Relaxed structures from a DFT study of a free-standing 0.79 nm diameter [100] nanowire of Nb (Im-3m); 9 atoms per repeat

They can include metastable forms, forms that only their symmetry keeps from distorting, and reference structures, such as a clean host or a free molecule. Many lattices were held, and may come from another functional.

A wire (9 Nb atoms), relaxed in PBEsol:
9
Lattice="3.3199 0 0 0 17.6 0 0 -8.8 15.2421" pbc="T F F"
Nb 1.66 4.4 5.345
Nb 0 2.267 5.487
Nb 0 6.533 5.487
Nb 1.66 2.124 7.621
Nb 0 4.4 7.621
Nb 1.66 6.676 7.621
Nb 0 2.267 9.755
Nb 0 6.533 9.755
Nb 1.66 4.4 9.897

A wire (9 Nb atoms, spin-polarized), relaxed in r2SCAN:
9
Lattice="3.3199 0 0 0 17.6 0 0 -8.8 15.2421" pbc="T F F"
Nb 1.66 4.4 5.294
Nb 0 2.265 5.486
Nb 0 6.535 5.486
Nb 1.66 2.073 7.621
Nb 0 4.4 7.621
Nb 1.66 6.727 7.621
Nb 0 2.265 9.756
Nb 0 6.535 9.756
Nb 1.66 4.4 9.948
